Relaxed structures from a DFT study of BO adsorbed on Mo(321)

They can include metastable forms and reference structures, such as a clean host or a free molecule. Learned potentials proposed many of the starting structures, and made any amorphous part.

A slab (BMo66O), relaxed in rev-vdW-DF2 with the first 30 atoms held:
68
Lattice="9.9571 0 0 -1.9914 11.1768 0 0 0 22.5" pbc="T T F"
Mo 0 0 6
Mo 7.966 1.863 6
Mo 5.974 3.726 6
Mo 3.983 5.588 6
Mo 1.991 7.451 6
Mo 0 9.314 6
Mo 2.987 0.532 6.841
Mo 0.996 2.395 6.841
Mo 8.961 4.258 6.841
Mo 6.97 6.121 6.841
Mo 4.978 7.983 6.841
Mo 2.987 9.846 6.841
Mo 5.974 1.065 7.683
Mo 3.983 2.927 7.683
Mo 1.991 4.79 7.683
Mo 0 6.653 7.683
Mo 7.966 8.516 7.683
Mo 5.974 10.379 7.683
Mo 8.961 1.597 8.525
Mo 6.97 3.46 8.525
Mo 4.978 5.322 8.525
Mo 2.987 7.185 8.525
Mo 0.996 9.048 8.525
Mo -0.996 10.911 8.525
Mo 3.983 0.266 9.366
Mo 1.991 2.129 9.366
Mo 0 3.992 9.366
Mo 7.966 5.854 9.366
Mo 5.974 7.717 9.366
Mo 3.983 9.58 9.366
Mo 6.985 0.798 10.22
Mo 5.003 2.651 10.225
Mo 3.012 4.514 10.226
Mo 1.023 6.364 10.198
Mo -0.993 8.245 10.182
Mo 6.983 10.105 10.218
Mo 0.037 1.308 11.068
Mo 8.004 3.17 11.08
Mo 6.023 5.033 11.081
Mo 4.023 6.9 11.089
Mo 2.035 8.748 11.059
Mo 0.035 10.633 11.055
Mo 3.026 1.826 11.921
Mo 1.036 3.693 11.908
Mo -0.962 5.554 11.909
Mo 6.98 7.441 11.892
Mo 5.022 9.303 11.901
Mo 3.02 11.133 11.927
Mo -0.041 7.993 12.595
Mo 7.975 0.53 12.781
Mo 5.993 2.379 12.775
Mo 4.022 4.238 12.787
Mo 2.031 6.101 12.816
Mo 7.965 9.851 12.756
Mo 0.966 1.074 13.485
Mo 8.936 2.93 13.49
Mo 7.008 4.846 13.503
Mo 4.995 6.675 13.494
Mo 0.944 10.353 13.516
Mo 2.88 8.486 13.575
Mo 3.957 1.55 14.228
Mo 1.951 3.432 14.237
Mo 5.965 9.013 14.214
Mo 3.93 10.879 14.231
Mo 0.075 5.341 14.26
Mo 8.042 7.251 14.28
B 1.047 7.593 14.613
O 0.074 7.107 15.464

A slab (BMo66O), relaxed in rev-vdW-DF2 with the first 30 atoms held:
68
Lattice="9.9571 0 0 -1.9914 11.1768 0 0 0 22.5" pbc="T T F"
Mo 0 0 6
Mo 7.966 1.863 6
Mo 5.974 3.726 6
Mo 3.983 5.588 6
Mo 1.991 7.451 6
Mo 0 9.314 6
Mo 2.987 0.532 6.841
Mo 0.996 2.395 6.841
Mo 8.961 4.258 6.841
Mo 6.97 6.121 6.841
Mo 4.978 7.983 6.841
Mo 2.987 9.846 6.841
Mo 5.974 1.065 7.683
Mo 3.983 2.927 7.683
Mo 1.991 4.79 7.683
Mo 0 6.653 7.683
Mo 7.966 8.516 7.683
Mo 5.974 10.379 7.683
Mo 8.961 1.597 8.525
Mo 6.97 3.46 8.525
Mo 4.978 5.322 8.525
Mo 2.987 7.185 8.525
Mo 0.996 9.048 8.525
Mo -0.996 10.911 8.525
Mo 3.983 0.266 9.366
Mo 1.991 2.129 9.366
Mo 0 3.992 9.366
Mo 7.966 5.854 9.366
Mo 5.974 7.717 9.366
Mo 3.983 9.58 9.366
Mo 6.997 0.776 10.198
Mo 4.981 2.657 10.182
Mo 3 4.517 10.218
Mo 1.011 6.387 10.22
Mo -0.972 8.24 10.225
Mo 6.995 10.103 10.227
Mo 0.04 1.311 11.089
Mo 8.009 3.159 11.058
Mo 6.009 5.044 11.055
Mo 4.019 6.897 11.068
Mo 2.03 8.758 11.08
Mo 0.049 10.622 11.081
Mo 2.997 1.854 11.892
Mo 1.039 3.714 11.901
Mo -0.963 5.545 11.927
Mo 7.008 7.415 11.921
Mo 5.019 9.281 11.908
Mo 3.021 11.142 11.909
Mo 5.934 2.405 12.595
Mo 8.005 0.512 12.816
Mo 3.982 4.263 12.756
Mo 2 6.118 12.781
Mo 0.019 7.968 12.776
Mo 8.005 9.826 12.787
Mo 1.012 1.086 13.494
Mo 6.919 4.764 13.516
Mo 4.949 6.662 13.485
Mo 2.961 8.519 13.491
Mo 1.034 10.435 13.503
Mo 8.853 2.898 13.575
Mo 1.983 3.425 14.214
Mo -0.054 5.291 14.231
Mo 7.94 7.138 14.229
Mo 5.934 9.019 14.237
Mo 4.06 1.665 14.28
Mo 4.058 10.929 14.26
B 7.02 2.007 14.614
O 6.045 1.518 15.463

A slab (BMo66O), relaxed in rev-vdW-DF2 with the first 30 atoms held:
68
Lattice="9.9571 0 0 -1.9914 11.1768 0 0 0 22.5" pbc="T T F"
Mo 0 0 6
Mo 7.966 1.863 6
Mo 5.974 3.726 6
Mo 3.983 5.588 6
Mo 1.991 7.451 6
Mo 0 9.314 6
Mo 2.987 0.532 6.841
Mo 0.996 2.395 6.841
Mo 8.961 4.258 6.841
Mo 6.97 6.121 6.841
Mo 4.978 7.983 6.841
Mo 2.987 9.846 6.841
Mo 5.974 1.065 7.683
Mo 3.983 2.927 7.683
Mo 1.991 4.79 7.683
Mo 0 6.653 7.683
Mo 7.966 8.516 7.683
Mo 5.974 10.379 7.683
Mo 8.961 1.597 8.525
Mo 6.97 3.46 8.525
Mo 4.978 5.322 8.525
Mo 2.987 7.185 8.525
Mo 0.996 9.048 8.525
Mo -0.996 10.911 8.525
Mo 3.983 0.266 9.366
Mo 1.991 2.129 9.366
Mo 0 3.992 9.366
Mo 7.966 5.854 9.366
Mo 5.974 7.717 9.366
Mo 3.983 9.58 9.366
Mo 6.989 0.794 10.217
Mo 4.999 2.66 10.212
Mo 3.006 4.514 10.22
Mo 1.016 6.378 10.226
Mo -0.968 8.232 10.199
Mo 6.981 10.112 10.193
Mo 0.05 1.32 11.079
Mo 8.012 3.172 11.066
Mo 6.013 5.03 11.076
Mo 4.024 6.892 11.075
Mo 2.033 8.761 11.074
Mo 0.057 10.621 11.073
Mo 3.028 1.819 11.93
Mo 1.03 3.693 11.909
Mo -0.959 5.564 11.919
Mo 7.011 7.43 11.899
Mo 4.999 9.294 11.897
Mo 3.039 11.162 11.899
Mo 7.928 9.84 12.61
Mo 7.977 0.543 12.756
Mo 5.997 2.402 12.786
Mo 3.994 4.25 12.765
Mo 2.024 6.103 12.786
Mo 0.047 7.969 12.821
Mo 8.945 2.925 13.495
Mo 6.913 4.785 13.477
Mo 4.986 6.678 13.498
Mo 2.987 8.543 13.491
Mo 0.964 10.338 13.54
Mo 0.983 1.105 13.589
Mo 4.015 1.602 14.229
Mo 1.98 3.409 14.226
Mo -0.043 5.29 14.225
Mo 5.993 9.063 14.219
Mo 3.979 10.894 14.216
Mo 8 7.267 14.257
B -1.024 9.264 14.639
O -0.648 10.536 14.982
